Relaxed crystal structures

CrRh5 (C2/m), relaxed in r2SCAN:
{"group": "C2/m", "cell": {"a": 4.643, "b": 8.083, "c": 4.64, "beta": 109.52}, "sites": [["Cr", "2a", 0, 0, 0], ["Rh", "4g", 0, 0.3346, 0], ["Rh", "2d", 0, 0.5, 0.5], ["Rh", "4h", 0, 0.1663, 0.5]]}

Cr3Rh7 (C2/m), relaxed in r2SCAN:
{"group": "C2/m", "cell": {"a": 8.517, "b": 3.77, "c": 8.467, "beta": 90.12}, "sites": [["Cr", "2a", 0, 0, 0], ["Cr", "4i", 0.9019, 0, 0.2988], ["Rh", "4i", 0.7994, 0, 0.5995], ["Rh", "4i", 0.6959, 0, 0.9004], ["Rh", "4i", 0.5995, 0, 0.1997], ["Rh", "2d", 0, 0.5, 0.5]]}
